Relaxed structures: P-6m2 NbN(10-11) on P-3m1 BaMg2P2(0001)

6 cells of NbN(10-11) on 4 of BaMg2P2(0001), with [10-1-2] along [1-100]; the film is strained by −1.6% and −2.0% in the plane and +1.0% along its normal. The learned potential PET-MAD placed the film on the substrate, for up to three pairs of terminations. DFT then relaxed up to 6 Å on each side of the interface, with the rest of the substrate held and the rest of the film rigid, and the same atoms of each slab alone.

The interface (12 Ba, 24 Mg, 42 N, 42 Nb and 24 P atoms), relaxed in r2SCAN+rVV10:
144
Lattice="0 7.5345 0 -8.7 0 0 0 0 48" pbc="T T F"
Mg -6.531 1.257 6.873
Mg -2.181 1.257 6.873
Mg -4.356 5.025 6.873
Mg -0.006 5.025 6.873
P -4.354 2.511 7.425
P -0.004 2.511 7.425
P -6.529 6.279 7.425
P -2.179 6.279 7.425
Ba -8.699 0.003 9.606
Ba -4.349 0.003 9.606
Ba -6.524 3.77 9.606
Ba -2.174 3.77 9.606
P -6.525 1.256 11.691
P -2.175 1.256 11.691
P -4.35 5.023 11.691
P 0 5.023 11.691
Mg -4.35 2.511 12.45
Mg 0 2.511 12.45
Mg -6.525 6.279 12.45
Mg -2.175 6.279 12.45
Mg -6.525 1.256 14.307
Mg -2.175 1.256 14.307
Mg -4.35 5.023 14.307
Mg 0 5.023 14.307
P -4.35 2.511 15.066
P 0 2.511 15.066
P -6.525 6.279 15.066
P -2.175 6.279 15.066
Ba -4.35 0 17.168
Ba 0 0 17.168
Ba -6.525 3.767 17.168
Ba -2.175 3.767 17.168
P -6.525 1.256 19.27
P -2.175 1.256 19.27
P -4.35 5.023 19.27
P 0 5.023 19.27
Mg -4.35 2.511 20.029
Mg 0 2.511 20.029
Mg -6.525 6.279 20.029
Mg -2.175 6.279 20.029
Mg -6.525 1.256 21.886
Mg -2.175 1.256 21.886
Mg -4.35 5.023 21.886
Mg 0 5.023 21.886
P -4.35 2.511 22.645
P 0 2.511 22.645
P -6.525 6.279 22.645
P -2.175 6.279 22.645
Ba -6.526 3.758 24.716
Ba -4.305 7.525 24.698
Ba -0.046 7.525 24.698
Ba -2.176 3.769 24.757
P -6.526 1.183 26.625
P -4.217 4.966 27.004
P -0.135 4.966 27.003
P -2.177 1.322 27.101
Mg -8.545 2.489 27.428
Mg -4.508 2.489 27.428
Mg -6.526 6.264 27.494
Mg -2.176 6.463 27.469
Nb -6.528 0.983 29.355
Nb -2.178 4.514 29.397
Nb -7.925 4.672 29.442
Nb -5.131 4.672 29.442
Nb -3.627 0.866 29.466
Nb -0.729 0.867 29.466
N -2.178 6.681 29.684
N -3.651 2.99 29.793
N -0.706 2.99 29.793
N -6.528 3.053 29.839
N -7.946 6.818 29.794
N -5.11 6.818 29.794
Nb -3.622 6.302 31.323
Nb -0.734 6.302 31.323
Nb -2.178 2.542 31.36
Nb -7.978 2.555 31.362
Nb -5.079 2.555 31.362
Nb -6.528 6.348 31.351
N -2.178 4.689 31.634
N -6.528 0.945 31.694
N -3.624 0.92 31.672
N -0.732 0.92 31.672
N -7.977 4.712 31.685
N -5.079 4.712 31.685
Nb -7.978 0.45 33.289
Nb -5.079 0.45 33.289
Nb -2.178 0.441 33.282
Nb -6.528 4.223 33.291
Nb -3.628 4.22 33.285
Nb -0.728 4.22 33.285
N -7.98 2.611 33.606
N -5.076 2.611 33.606
N -2.178 2.606 33.601
N -6.528 6.379 33.603
N -3.626 6.373 33.594
N -0.73 6.373 33.594
Nb -6.528 2.113 35.213
Nb -3.628 2.113 35.213
Nb -0.728 2.113 35.213
Nb -7.978 5.881 35.213
Nb -5.078 5.881 35.213
Nb -2.178 5.881 35.213
N -7.978 0.505 35.534
N -5.078 0.505 35.534
N -2.178 0.505 35.534
N -6.528 4.272 35.534
N -3.628 4.272 35.534
N -0.728 4.272 35.534
Nb -6.527 0.008 37.138
Nb -3.627 0.008 37.138
Nb -0.727 0.008 37.138
Nb -7.978 3.776 37.138
Nb -5.077 3.776 37.138
Nb -2.177 3.776 37.138
N -6.529 2.171 37.453
N -3.629 2.171 37.453
N -0.729 2.171 37.453
N -7.979 5.938 37.453
N -5.079 5.938 37.453
N -2.179 5.938 37.453
Nb -7.977 1.677 39.081
Nb -5.077 1.677 39.081
Nb -2.177 1.677 39.081
Nb -6.527 5.445 39.081
Nb -3.627 5.445 39.081
Nb -0.727 5.445 39.081
N -6.525 0.058 39.378
N -3.625 0.058 39.378
N -0.725 0.058 39.378
N -7.975 3.825 39.378
N -5.075 3.825 39.378
N -2.175 3.825 39.378
Nb -6.521 3.297 40.979
Nb -3.621 3.297 40.979
Nb -0.721 3.297 40.979
Nb -7.971 7.064 40.979
Nb -5.071 7.064 40.979
Nb -2.171 7.064 40.979
N -7.977 1.803 41.224
N -5.077 1.803 41.224
N -2.177 1.803 41.224
N -6.527 5.57 41.224
N -3.627 5.57 41.224
N -0.727 5.57 41.224

The strained slab of P-6m2 NbN(10-11) alone (42 N and 42 Nb atoms), relaxed in r2SCAN+rVV10:
84
Lattice="0 7.5345 0 -8.7 0 0 0 0 25.6" pbc="T T F"
Nb -6.53 0.848 6.878
Nb -3.63 0.848 6.878
Nb -0.73 0.848 6.878
Nb -7.98 4.615 6.878
Nb -5.08 4.615 6.878
Nb -2.18 4.615 6.878
N -6.53 2.95 7.246
N -3.63 2.95 7.246
N -0.73 2.95 7.246
N -7.98 6.717 7.246
N -5.08 6.717 7.246
N -2.18 6.717 7.246
Nb -7.98 2.488 8.794
Nb -5.08 2.488 8.794
Nb -2.18 2.488 8.794
Nb -6.53 6.255 8.794
Nb -3.63 6.255 8.794
Nb -0.73 6.255 8.794
N -6.53 0.872 9.089
N -3.63 0.872 9.089
N -0.73 0.872 9.089
N -7.98 4.64 9.089
N -5.08 4.64 9.089
N -2.18 4.64 9.089
Nb -7.98 0.395 10.724
Nb -5.08 0.395 10.724
Nb -2.18 0.395 10.724
Nb -6.53 4.162 10.723
Nb -3.63 4.162 10.724
Nb -0.73 4.162 10.724
N -7.98 2.55 11.04
N -5.08 2.55 11.04
N -2.18 2.55 11.04
N -6.53 6.318 11.04
N -3.63 6.318 11.04
N -0.73 6.318 11.04
Nb -6.53 2.055 12.651
Nb -3.63 2.055 12.651
Nb -0.73 2.055 12.651
Nb -7.98 5.822 12.651
Nb -5.08 5.822 12.651
Nb -2.18 5.822 12.651
N -7.98 0.447 12.972
N -5.08 0.447 12.972
N -2.18 0.447 12.972
N -6.53 4.214 12.972
N -3.63 4.214 12.972
N -0.73 4.214 12.972
Nb -7.979 3.717 14.576
Nb -5.079 3.717 14.576
Nb -2.179 3.717 14.576
Nb -6.529 7.484 14.576
Nb -3.629 7.484 14.576
Nb -0.729 7.484 14.576
N -6.53 2.112 14.891
N -3.63 2.112 14.891
N -0.731 2.112 14.891
N -7.98 5.88 14.891
N -5.08 5.88 14.891
N -2.18 5.88 14.891
Nb -7.978 1.619 16.519
Nb -5.078 1.619 16.519
Nb -2.178 1.619 16.519
Nb -6.528 5.386 16.519
Nb -3.628 5.386 16.519
Nb -0.728 5.386 16.519
N -6.527 0 16.816
N -3.627 0 16.816
N -0.726 0 16.816
N -7.977 3.767 16.816
N -5.077 3.767 16.816
N -2.176 3.767 16.816
Nb -6.522 3.238 18.417
Nb -3.622 3.238 18.417
Nb -0.722 3.238 18.417
Nb -7.972 7.006 18.417
Nb -5.072 7.006 18.417
Nb -2.172 7.006 18.417
N -7.979 1.744 18.662
N -5.079 1.744 18.662
N -2.179 1.744 18.662
N -6.529 5.512 18.662
N -3.629 5.512 18.662
N -0.729 5.512 18.662
